Relaxed structures from a DFT study of interstitial H near the interface of GeO2 on Ge(001)

They can include metastable forms and reference structures, such as a clean host or a free molecule. Learned potentials proposed many of the starting structures, and made any amorphous part.

A periodic cell (Ge124H7O63, charge -1), relaxed in r2SCAN:
194
Lattice="11.3532 0 0 0 11.3532 0 0.4811 -0.3806 28.5721" pbc="T T T"
O 4.967 4.871 0.107
H 4.319 9.272 0.056
O 5.953 0.362 0.514
O 3.135 2.845 0.828
O 8.56 8.276 0.787
H 11.116 5.444 1.014
Ge 7.237 1.322 1.275
Ge 2.042 7.433 1.307
Ge 9.759 9.497 1.308
Ge 1.935 1.676 1.448
Ge 4.269 4.042 1.505
Ge 10.15 4.381 1.533
Ge 3.84 9.187 1.487
Ge 7.4 7.141 1.564
Ge 0.183 8.395 2.642
Ge 3.017 11.192 2.699
Ge 8.617 11.2 2.671
Ge 0.155 2.78 2.764
Ge 5.902 2.756 2.773
Ge 2.943 5.639 2.766
Ge 5.717 8.369 2.837
Ge 8.676 5.626 2.977
Ge 4.464 1.264 4.141
Ge 10.062 1.282 4.102
Ge 1.495 9.883 4.142
Ge 1.533 4.216 4.202
Ge 10.167 7.057 4.237
Ge 7.17 9.867 4.163
Ge 7.229 4.16 4.269
Ge 4.392 6.923 4.276
Ge 3.001 2.734 5.531
Ge 8.678 2.707 5.589
Ge 2.94 8.433 5.572
Ge 8.653 8.468 5.568
Ge 0.097 11.262 5.591
Ge 5.827 11.265 5.646
Ge 5.799 5.536 5.689
Ge 0.158 5.604 5.671
Ge 1.549 1.339 6.967
Ge 7.255 1.325 7.048
Ge 10.068 4.152 7.023
Ge 7.248 7.019 6.997
Ge 4.373 9.835 7.011
Ge 10.043 9.86 7.043
Ge 4.376 4.114 7.061
Ge 1.572 7.023 7.063
Ge 2.95 -0.083 8.402
Ge 0.147 2.742 8.425
Ge 8.643 5.591 8.416
Ge 5.809 8.413 8.419
Ge 8.647 -0.083 8.485
Ge 5.821 2.724 8.467
Ge 2.98 5.578 8.468
Ge 11.473 8.429 8.454
Ge 4.361 1.312 9.85
Ge 10.091 1.34 9.88
Ge 1.546 4.152 9.869
Ge 7.232 4.191 9.852
Ge 4.409 7.009 9.877
Ge 10.047 6.993 9.862
Ge 7.21 9.824 9.864
Ge 1.559 9.854 9.851
Ge 5.739 -0.14 11.249
Ge 11.509 -0.1 11.284
Ge 2.967 2.737 11.294
Ge 8.674 2.803 11.262
Ge 5.809 5.578 11.293
Ge 11.479 5.579 11.267
Ge 2.983 8.448 11.283
Ge 8.633 8.413 11.292
Ge 7.165 1.35 12.532
Ge 1.58 1.286 12.732
Ge 4.358 4.188 12.718
Ge 10.101 4.188 12.741
Ge 1.544 7.015 12.661
Ge 7.2 7.002 12.723
Ge 10.096 9.825 12.69
Ge 4.359 9.85 12.786
Ge 8.587 -0.035 13.901
Ge 5.768 2.678 14.03
Ge 11.544 2.722 14.126
Ge 2.926 5.633 14.13
Ge 8.671 5.639 14.128
Ge 11.536 8.399 14.147
Ge 5.759 8.39 14.18
Ge 2.94 -0.102 14.275
Ge 7.215 4.101 15.342
Ge 10.016 1.265 15.379
Ge 7.285 9.885 15.366
Ge 4.436 1.328 15.631
Ge 1.588 4.163 15.574
Ge 10.104 7.027 15.608
Ge 4.245 7.057 15.67
Ge 1.535 9.775 15.743
Ge 8.839 2.918 16.728
Ge 5.687 5.381 16.669
Ge 9.115 8.997 16.703
Ge 10.892 10.817 16.744
Ge 5.949 -0.132 16.852
Ge 11.264 5.319 16.925
Ge 3.323 3.098 17.009
O 9.968 4.161 17.218
Ge 2.937 8.446 17.387
O 4.597 4.235 17.493
H 6.84 0.733 17.744
O 6.878 6.106 17.751
O 11.032 0.339 18.303
O 8.323 2.292 18.302
H 0.401 5.643 18.319
O 8.336 8.863 18.288
Ge 4.628 9.973 18.452
O 2.597 2.724 18.578
H 6.5 6.42 18.599
O 1.973 7.445 18.581
O 3.773 -0.001 19.201
O 10.546 7.642 19.511
O 1.149 9.759 19.674
Ge 0.878 8.04 19.846
O 5.6 9.465 19.806
Ge 8.43 3.085 19.855
O 7.039 4.154 19.915
Ge 9.108 8.655 19.852
Ge 11.227 10.945 19.866
O 10.019 3.784 20.052
Ge 2.907 3.161 20.25
O 4.197 4.34 20.428
Ge 6.116 7.766 20.355
O 9.76 10.185 20.429
O 1.457 3.949 20.82
Ge 4.101 0.285 20.894
O 7.879 8.08 20.894
O 0.429 0.799 20.973
O 8.258 1.854 21.087
Ge 5.795 4.382 21.146
O 5.809 0.512 21.232
O 3.217 1.753 21.23
Ge 11.159 3.878 21.376
O 1.237 7.583 21.499
O 6.145 5.899 21.87
O 3.539 10.303 21.872
Ge 6.817 1.664 22.054
O 10.86 5.407 22.123
O 5.562 8.223 22.318
O 5.981 3.154 22.36
O 10.802 2.715 22.629
Ge 11.398 1.077 22.658
Ge 0.394 6.735 22.801
Ge 4.47 9.424 23.063
O 10.254 -0.1 23.206
Ge 6.103 6.769 23.456
O 7.352 1.188 23.629
O 10.409 7.561 23.606
O 1.444 0.985 23.703
O 3.517 2.964 23.767
O 7.77 6.167 23.832
O 4.54 5.989 23.997
O 1.641 6.295 23.953
O 3.257 8.605 24.01
O 5.201 10.672 24.05
H 3.845 3.804 24.117
Ge 3.172 6.942 24.549
Ge 6.744 -0.118 24.591
Ge 2.19 2.264 24.633
Ge 9.253 6.675 24.622
O 8.108 10.14 24.658
O 6.071 8.036 24.785
Ge 9.676 10.958 24.841
O 1.023 3.521 24.916
O 10.166 5.287 25.186
O 10.688 9.716 25.513
H 9.608 0.862 25.686
Ge 11.317 4.308 26.031
O 8.716 7.61 26.025
O 2.83 1.487 26.061
O 6.501 0.551 26.198
Ge 6.992 7.885 26.247
O 3.075 6.852 26.304
O 1.81 10.066 26.638
O 10.429 3.014 26.832
Ge 11.573 9.407 26.953
Ge 2.661 0.145 27.132
O 6.316 6.478 27.051
O 11.765 7.685 27.119
O 0.99 5.06 27.25
O 6.674 9.266 27.282
Ge 1.779 6.626 27.473
Ge 5.963 10.857 27.477
O 8.085 4.31 27.643
O 4.224 10.883 27.587
Ge 9.355 3.227 28.208
Ge 6.906 5.434 28.32
O 10.759 9.968 28.408
O 1.733 0.681 28.52
O 8.631 1.638 28.499

A periodic cell (Ge124H7O63, charge -1), relaxed in r2SCAN:
194
Lattice="11.3532 0 0 0 11.3532 0 0.4811 -0.3806 28.5721" pbc="T T T"
O 1.304 0.913 0.026
O 5.018 4.793 0.125
H 4.384 9.29 0.081
O 5.814 0.502 0.531
O 3.144 2.809 0.841
O 8.573 8.234 0.805
H 11.158 5.414 1.029
Ge 7.197 1.339 1.281
Ge 2.039 7.43 1.252
Ge 9.756 9.478 1.328
Ge 1.972 1.625 1.487
Ge 4.272 4.009 1.526
Ge 10.184 4.347 1.523
Ge 3.87 9.168 1.495
Ge 7.446 7.107 1.655
Ge 0.204 8.39 2.644
Ge 2.94 5.636 2.743
Ge 3.066 11.167 2.743
Ge 8.593 11.191 2.66
Ge 0.175 2.747 2.771
Ge 5.912 2.76 2.823
Ge 5.735 8.349 2.869
Ge 8.742 5.589 3.019
Ge 10.062 1.264 4.102
Ge 4.496 1.252 4.186
Ge 1.549 4.203 4.201
Ge 1.519 9.867 4.16
Ge 7.184 9.86 4.184
Ge 7.255 4.159 4.306
Ge 4.391 6.903 4.284
Ge 10.217 7.046 4.262
Ge 3.02 2.732 5.547
Ge 8.702 2.695 5.612
Ge 2.959 8.42 5.594
Ge 8.681 8.461 5.576
Ge 0.11 11.255 5.598
Ge 5.813 5.54 5.714
Ge 0.199 5.591 5.695
Ge 5.859 11.255 5.684
Ge 1.564 1.34 6.98
Ge 10.094 4.15 7.04
Ge 7.268 7.031 7.017
Ge 4.396 9.826 7.033
Ge 7.286 1.32 7.079
Ge 4.393 4.112 7.082
Ge 1.604 7.012 7.092
Ge 10.065 9.854 7.059
Ge 2.976 -0.08 8.412
Ge 0.173 2.747 8.45
Ge 8.667 5.597 8.428
Ge 8.681 -0.085 8.513
Ge 5.845 2.726 8.482
Ge 3.009 5.578 8.504
Ge 0.145 8.425 8.467
Ge 5.838 8.425 8.455
Ge 4.387 1.317 9.866
Ge 10.121 1.345 9.906
Ge 1.564 4.159 9.906
Ge 7.254 4.2 9.859
Ge 4.448 7.005 9.908
Ge 10.072 6.998 9.882
Ge 7.234 9.846 9.906
Ge 1.587 9.853 9.853
Ge 0.201 -0.097 11.293
Ge 5.775 -0.095 11.298
Ge 3.001 2.742 11.314
Ge 8.693 2.821 11.271
Ge 5.847 5.572 11.329
Ge 11.49 5.589 11.309
Ge 8.659 8.418 11.312
Ge 3.016 8.459 11.288
Ge 7.186 1.427 12.596
Ge 1.617 1.292 12.746
Ge 1.585 7.031 12.674
Ge 10.123 9.848 12.689
Ge 4.39 4.18 12.753
Ge 10.084 4.2 12.775
Ge 7.246 6.999 12.752
Ge 4.38 9.87 12.791
Ge 8.64 0.018 13.899
Ge 11.55 2.721 14.107
Ge 2.961 5.63 14.138
Ge 11.569 8.427 14.137
Ge 5.803 2.744 14.156
Ge 8.676 5.643 14.216
Ge 5.791 8.405 14.157
Ge 2.994 -0.072 14.303
Ge 7.327 9.911 15.305
Ge 10.057 1.294 15.417
Ge 1.603 4.134 15.533
Ge 7.223 4.169 15.551
Ge 10.199 7.021 15.618
Ge 4.308 7.056 15.644
Ge 4.511 1.296 15.721
Ge 1.552 9.813 15.724
Ge 9.173 9.019 16.588
Ge 8.877 2.906 16.807
Ge 10.916 10.825 16.767
Ge 6.054 -0.205 16.922
Ge 11.333 5.286 16.947
Ge 5.653 5.468 16.914
Ge 3.288 3.069 16.992
O 9.903 4.288 17.176
Ge 2.947 8.428 17.261
O 4.383 4.37 17.498
H 6.928 0.651 17.839
O 6.478 6.343 18.232
O 8.357 8.952 18.178
O 8.354 2.291 18.344
H 0.51 5.506 18.347
O 10.924 0.223 18.39
Ge 4.727 9.711 18.384
O 2.434 2.611 18.477
O 2.041 7.389 18.46
O 4.074 -0.236 19.237
O 10.62 7.567 19.189
O 6.398 3.457 19.549
Ge 9.193 8.509 19.648
O 5.473 8.662 19.612
O 1.162 9.683 19.627
Ge 0.918 7.955 19.7
Ge 8.323 3.331 19.812
Ge 6.407 7.189 19.776
O 10.193 3.208 19.948
H 8.392 4.859 19.881
Ge 11.204 10.816 19.934
Ge 2.706 3.063 20.157
O 3.8 4.405 20.288
O 7.986 7.58 20.469
O 9.795 9.912 20.505
Ge 5.483 4.357 20.696
Ge 4.185 0.273 20.898
O 1.381 3.785 20.98
O 5.831 6.07 20.991
O 0.426 0.61 21.082
O 3.164 1.655 21.071
O 8.151 2.296 21.274
Ge 11.041 3.665 21.349
O 5.823 0.639 21.376
O 1.126 7.438 21.352
O 3.599 10.277 21.839
O 10.7 5.268 21.995
Ge 6.647 2.034 22.084
O 5.727 3.526 22.236
O 5.659 8.367 22.524
Ge 11.637 6.576 22.644
Ge 11.345 0.985 22.738
O 10.797 2.63 22.753
Ge 4.429 9.484 23.142
O 10.161 -0.176 23.232
O 10.334 7.458 23.483
O 7.614 6.289 23.648
O 7.009 1.56 23.732
O 3.505 2.684 23.729
Ge 6.031 7.067 23.668
O 4.546 6.084 23.841
O 1.579 6.227 23.786
O 1.337 0.882 23.86
H 3.886 3.554 23.894
O 3.166 8.606 23.984
O 5.026 10.761 24.184
Ge 3.073 6.915 24.416
Ge 9.158 6.63 24.513
Ge 6.554 0.128 24.586
O 7.894 10.343 24.562
Ge 2.136 2.207 24.675
Ge 9.507 11.014 24.849
O 1.084 3.58 24.921
O 10.024 5.194 25.051
O 5.94 8.098 25.106
O 10.384 9.717 25.615
H 9.507 0.947 25.651
Ge 11.234 4.294 25.944
O 8.663 7.54 25.941
O 2.754 1.562 26.183
O 2.987 6.708 26.163
O 6.414 0.666 26.258
Ge 7.028 7.946 26.442
O 1.65 10.196 26.475
O 10.385 2.987 26.77
Ge 11.482 9.456 26.912
O 11.756 7.741 26.997
Ge 2.637 0.118 27.124
O 0.786 5.122 27.211
O 6.348 6.58 27.294
Ge 1.708 6.623 27.378
O 6.868 9.402 27.403
O 4.186 10.723 27.454
Ge 5.93 10.9 27.491
O 8.13 4.353 27.651
Ge 9.367 3.216 28.191
Ge 6.946 5.399 28.437
O 10.777 9.953 28.444
O 8.607 1.648 28.508

A periodic cell (Ge124H7O63, charge +1), relaxed in r2SCAN:
194
Lattice="11.3532 0 0 0 11.3532 0 0.4811 -0.3806 28.5721" pbc="T T T"
O 4.961 4.837 0.091
H 4.293 9.326 0.071
O 5.77 0.555 0.556
O 3.125 2.814 0.813
O 8.54 8.232 0.765
H 11.103 5.429 1.015
Ge 7.181 1.362 1.311
Ge 2.014 7.444 1.314
Ge 9.729 9.468 1.305
Ge 1.948 1.64 1.47
Ge 4.242 4.023 1.499
Ge 10.143 4.362 1.54
Ge 3.832 9.188 1.505
Ge 7.41 7.119 1.638
Ge 8.566 11.179 2.649
Ge 0.152 8.39 2.661
Ge 3.017 11.179 2.747
Ge 0.138 2.744 2.757
Ge 5.872 2.779 2.822
Ge 2.91 5.621 2.753
Ge 5.699 8.352 2.861
Ge 8.69 5.597 3.019
Ge 10.028 1.255 4.09
Ge 4.457 1.254 4.177
Ge 1.508 4.189 4.199
Ge 1.475 9.868 4.162
Ge 7.15 9.853 4.178
Ge 7.213 4.161 4.31
Ge 4.358 6.9 4.279
Ge 10.168 7.039 4.269
Ge 2.975 2.716 5.543
Ge 8.658 2.68 5.599
Ge 2.914 8.408 5.586
Ge 8.632 8.448 5.58
Ge 11.415 11.245 5.597
Ge 5.768 5.531 5.712
Ge 0.149 5.572 5.688
Ge 5.814 11.244 5.671
Ge 1.518 1.32 6.975
Ge 10.046 4.127 7.034
Ge 7.22 7.011 7.016
Ge 4.35 9.81 7.023
Ge 7.24 1.302 7.067
Ge 4.348 4.093 7.072
Ge 1.555 6.993 7.079
Ge 10.018 9.838 7.054
Ge 2.921 -0.108 8.404
Ge 11.474 2.718 8.441
Ge 8.611 5.566 8.421
Ge 5.783 8.397 8.445
Ge 8.625 -0.111 8.502
Ge 5.793 2.7 8.471
Ge 2.956 5.549 8.485
Ge 11.446 8.399 8.456
Ge 1.532 9.82 9.846
Ge 4.334 1.285 9.852
Ge 10.066 1.312 9.893
Ge 1.516 4.127 9.888
Ge 7.199 4.164 9.855
Ge 4.389 6.969 9.89
Ge 10.015 6.968 9.865
Ge 7.182 9.812 9.89
Ge 5.712 -0.143 11.274
Ge 11.486 -0.138 11.282
Ge 2.945 2.705 11.3
Ge 8.635 2.773 11.262
Ge 5.78 5.534 11.316
Ge 11.435 5.552 11.277
Ge 2.955 8.41 11.273
Ge 8.599 8.38 11.301
Ge 7.126 1.361 12.573
Ge 1.56 1.244 12.723
Ge 4.33 4.138 12.746
Ge 10.043 4.158 12.741
Ge 1.512 6.988 12.656
Ge 7.178 6.959 12.735
Ge 10.061 9.8 12.686
Ge 4.33 9.807 12.768
Ge 8.554 -0.055 13.899
Ge 5.746 2.674 14.121
Ge 11.498 2.678 14.081
Ge 2.872 5.583 14.122
Ge 11.503 8.374 14.136
Ge 8.63 5.601 14.165
Ge 5.731 8.358 14.167
Ge 2.922 -0.157 14.257
Ge 9.994 1.24 15.366
Ge 7.27 9.84 15.355
Ge 1.518 4.096 15.535
Ge 7.168 4.131 15.476
Ge 4.42 1.211 15.65
Ge 4.197 7.023 15.631
Ge 10.109 6.981 15.604
Ge 1.489 9.759 15.724
Ge 8.825 2.873 16.738
Ge 9.11 8.957 16.669
Ge 10.86 10.8 16.744
Ge 5.556 5.401 16.785
Ge 3.231 2.972 16.915
Ge 11.237 5.255 16.931
Ge 5.961 11.116 16.912
O 9.852 4.2 17.27
Ge 2.865 8.373 17.312
O 4.497 4.112 17.396
H 6.81 0.625 17.846
O 6.237 6.243 18.224
O 10.971 0.307 18.323
O 8.361 2.193 18.327
H 0.412 5.562 18.316
O 8.313 8.799 18.28
Ge 4.6 9.756 18.42
O 2.505 2.564 18.494
H 6.93 5.668 18.596
O 1.974 7.369 18.564
O 3.919 -0.172 19.251
O 10.562 7.554 19.505
O 1.135 9.711 19.616
O 7.183 4.281 19.737
Ge 8.495 3.072 19.818
Ge 0.899 7.992 19.813
Ge 9.171 8.606 19.775
O 5.325 8.861 19.824
Ge 11.229 10.904 19.864
O 10.075 3.765 20.023
Ge 2.857 3.12 20.106
O 4.164 4.296 20.113
O 9.768 10.106 20.447
O 1.489 3.974 20.761
Ge 5.753 4.524 20.752
Ge 6.245 7.809 20.793
Ge 4.117 0.317 20.901
O 7.974 7.92 20.857
O 0.475 0.733 20.971
O 3.209 1.77 21.161
O 8.198 1.991 21.156
O 5.802 0.62 21.303
Ge 11.204 3.876 21.35
O 5.81 6.196 21.291
O 1.247 7.598 21.484
O 3.599 10.303 21.875
Ge 6.713 1.908 22.07
O 5.96 3.487 22.135
O 10.881 5.404 22.097
O 5.767 8.379 22.532
O 10.863 2.706 22.59
Ge 11.466 1.073 22.652
Ge 0.416 6.728 22.771
O 10.294 -0.068 23.206
Ge 4.462 9.571 23.179
O 10.432 7.556 23.593
O 1.518 0.999 23.686
O 7.083 1.56 23.723
O 7.735 6.336 23.718
O 3.539 2.954 23.778
Ge 6.147 7.048 23.828
O 1.703 6.285 23.883
O 4.659 6.122 23.97
O 3.311 8.62 24.042
O 5.163 10.825 24.127
H 4.058 3.607 24.262
O 8.043 10.384 24.521
Ge 6.697 0.132 24.635
Ge 9.278 6.704 24.626
Ge 3.176 6.947 24.562
Ge 2.203 2.281 24.667
Ge 9.659 -0.289 24.831
O 0.998 3.519 24.898
O 10.097 5.244 25.112
O 6.086 8.244 25.099
H 9.637 0.988 25.648
O 10.499 9.735 25.557
Ge 11.27 4.296 26.012
O 8.745 7.623 26.022
O 2.825 1.564 26.129
O 6.513 0.673 26.28
O 3.104 6.756 26.287
O 1.7 10.209 26.441
Ge 7.101 8.002 26.517
O 10.379 3.013 26.812
O 0.477 7.721 26.902
Ge 11.548 9.44 26.898
Ge 2.675 0.134 27.103
O 0.914 5.096 27.214
O 6.375 6.576 27.199
O 4.235 10.728 27.342
Ge 1.756 6.636 27.457
O 6.918 9.447 27.462
Ge 5.958 10.937 27.526
O 8.086 4.344 27.638
Ge 9.327 3.229 28.22
Ge 6.911 5.409 28.416
O 10.806 9.909 28.413
O 8.578 1.652 28.515
O 1.804 0.543 28.555

A periodic cell (Ge124H7O63, net moment 1 μB), relaxed in r2SCAN:
194
Lattice="11.3532 0 0 0 11.3532 0 0.4811 -0.3806 28.5721" pbc="T T T"
O 5.011 4.809 0.104
H 4.352 9.276 0.058
O 5.791 0.553 0.578
O 3.161 2.815 0.819
O 8.575 8.218 0.781
H 11.144 5.418 1.021
Ge 7.211 1.358 1.308
Ge 2.032 7.427 1.278
Ge 9.759 9.463 1.303
Ge 1.968 1.64 1.441
Ge 4.28 4.015 1.511
Ge 10.181 4.348 1.528
Ge 3.863 9.16 1.484
Ge 7.449 7.103 1.655
Ge 0.192 8.385 2.649
Ge 8.603 11.179 2.643
Ge 2.943 5.624 2.741
Ge 3.05 11.168 2.705
Ge 0.178 2.74 2.755
Ge 5.914 2.776 2.829
Ge 5.733 8.346 2.856
Ge 8.739 5.585 3.023
Ge 10.068 1.251 4.085
Ge 1.519 9.867 4.146
Ge 4.487 1.246 4.158
Ge 1.551 4.19 4.191
Ge 7.185 9.853 4.168
Ge 7.257 4.157 4.315
Ge 4.393 6.897 4.273
Ge 10.214 7.036 4.263
Ge 3.019 2.716 5.533
Ge 8.706 2.677 5.599
Ge 2.957 8.411 5.578
Ge 8.675 8.45 5.566
Ge 0.108 11.244 5.588
Ge 5.809 5.535 5.71
Ge 0.2 5.574 5.684
Ge 5.851 11.246 5.659
Ge 1.565 1.323 6.966
Ge 10.104 4.122 7.027
Ge 7.269 7.019 7.008
Ge 4.397 9.811 7.014
Ge 10.062 9.838 7.045
Ge 7.282 1.301 7.06
Ge 4.391 4.094 7.067
Ge 1.602 6.998 7.076
Ge 2.971 -0.103 8.393
Ge 0.178 2.718 8.445
Ge 8.671 5.57 8.4
Ge 5.836 8.41 8.442
Ge 8.673 -0.108 8.497
Ge 5.844 2.707 8.466
Ge 3.003 5.556 8.486
Ge 11.492 8.405 8.451
Ge 4.384 1.289 9.841
Ge 7.264 4.177 9.835
Ge 1.579 9.835 9.836
Ge 10.117 1.31 9.892
Ge 1.571 4.132 9.898
Ge 4.441 6.984 9.883
Ge 10.071 6.963 9.856
Ge 7.234 9.822 9.898
Ge 8.699 2.795 11.248
Ge 5.763 -0.119 11.28
Ge 11.542 -0.133 11.294
Ge 3.013 2.709 11.305
Ge 5.85 5.553 11.291
Ge 11.487 5.559 11.29
Ge 3.003 8.433 11.26
Ge 8.656 8.37 11.291
Ge 7.196 1.392 12.561
Ge 1.601 6.982 12.648
Ge 1.61 1.273 12.733
Ge 4.436 4.137 12.725
Ge 7.23 6.966 12.737
Ge 10.135 9.757 12.682
Ge 10.098 4.158 12.758
Ge 4.367 9.831 12.764
Ge 8.617 -0.069 13.835
Ge 11.573 2.721 14.128
Ge 2.961 5.562 14.094
Ge 5.765 8.37 14.148
Ge 5.851 2.721 14.153
Ge 8.677 5.605 14.179
Ge 0.245 8.343 14.164
Ge 2.973 -0.113 14.269
Ge 10.049 1.206 15.303
Ge 7.265 9.906 15.29
Ge 4.468 1.3 15.645
Ge 1.538 4.223 15.569
Ge 7.255 4.172 15.582
Ge 4.259 7.012 15.609
Ge 10.15 6.964 15.622
Ge 1.551 9.775 15.731
Ge 9.118 8.99 16.539
Ge 8.939 2.806 16.727
Ge 10.877 10.772 16.704
Ge 5.982 -0.192 16.89
Ge 3.276 3.103 16.944
O 10.358 3.852 16.936
Ge 5.632 5.471 16.893
Ge 2.94 8.387 17.274
O 4.506 4.25 17.544
Ge 10.436 5.514 17.605
H 6.877 0.64 17.808
O 6.373 6.444 18.197
O 8.363 8.884 18.164
O 10.843 0.195 18.321
O 8.494 2.131 18.316
H 9.098 5.745 18.302
O 2.556 2.466 18.435
H 0.372 5.495 18.386
Ge 4.692 9.719 18.38
O 2.057 7.433 18.569
O 3.965 11.087 19.247
O 10.67 7.624 19.3
O 6.85 3.938 19.581
O 5.497 8.752 19.649
Ge 9.173 8.504 19.657
O 1.139 9.791 19.716
Ge 8.313 2.98 19.818
Ge 6.369 7.242 19.759
Ge 0.966 8.055 19.799
Ge 11.104 10.852 19.89
Ge 2.684 2.966 20.101
O 9.788 3.884 20.078
O 3.943 4.155 20.291
O 7.974 7.529 20.451
O 9.713 9.944 20.496
O 1.244 3.814 20.581
Ge 5.594 4.411 20.733
Ge 4.012 0.219 20.909
O 11.514 0.794 20.952
O 5.709 6.138 20.966
O 2.922 1.56 21.102
O 8.103 1.898 21.168
O 5.652 0.687 21.313
Ge 11.027 3.881 21.319
O 1.225 7.603 21.465
O 3.529 10.218 21.886
O 10.856 5.445 22.032
Ge 6.622 1.894 22.111
O 5.953 3.514 22.192
O 10.713 2.764 22.615
O 5.698 8.401 22.575
Ge 11.257 1.105 22.655
Ge 0.408 6.73 22.759
O 10.081 -0.017 23.233
Ge 4.435 9.485 23.177
O 3.43 2.852 23.619
O 10.436 7.559 23.598
O 1.312 0.98 23.685
O 7.023 1.5 23.744
O 7.707 6.401 23.701
O 1.697 6.246 23.845
Ge 6.118 7.159 23.767
O 4.669 6.128 23.944
H 3.943 3.56 24.027
O 3.229 8.616 24.096
O 5.041 10.818 24.139
Ge 3.178 6.923 24.525
Ge 6.582 0.076 24.645
Ge 2.125 2.237 24.595
Ge 9.241 6.716 24.599
O 7.944 10.33 24.609
Ge 9.541 -0.295 24.882
O 1.012 3.546 24.889
O 10.063 5.241 25.076
O 6.033 8.219 25.174
O 10.492 9.765 25.543
H 9.514 0.958 25.731
O 2.823 1.514 26.024
Ge 11.243 4.304 25.974
O 8.741 7.614 26.031
O 6.436 0.658 26.289
O 3.077 6.677 26.255
Ge 7.096 7.998 26.53
O 1.707 10.185 26.466
O 10.378 3 26.778
O 0.462 7.722 26.894
Ge 11.535 9.439 26.879
Ge 2.664 0.144 27.078
O 0.847 5.101 27.214
O 6.389 6.595 27.282
Ge 1.739 6.619 27.416
O 6.918 9.443 27.5
O 4.203 10.755 27.458
O 8.126 4.351 27.643
Ge 5.943 10.922 27.553
Ge 9.359 3.219 28.203
Ge 6.951 5.4 28.439
O 10.809 9.908 28.406
O 1.781 0.638 28.505
O 8.6 1.648 28.508
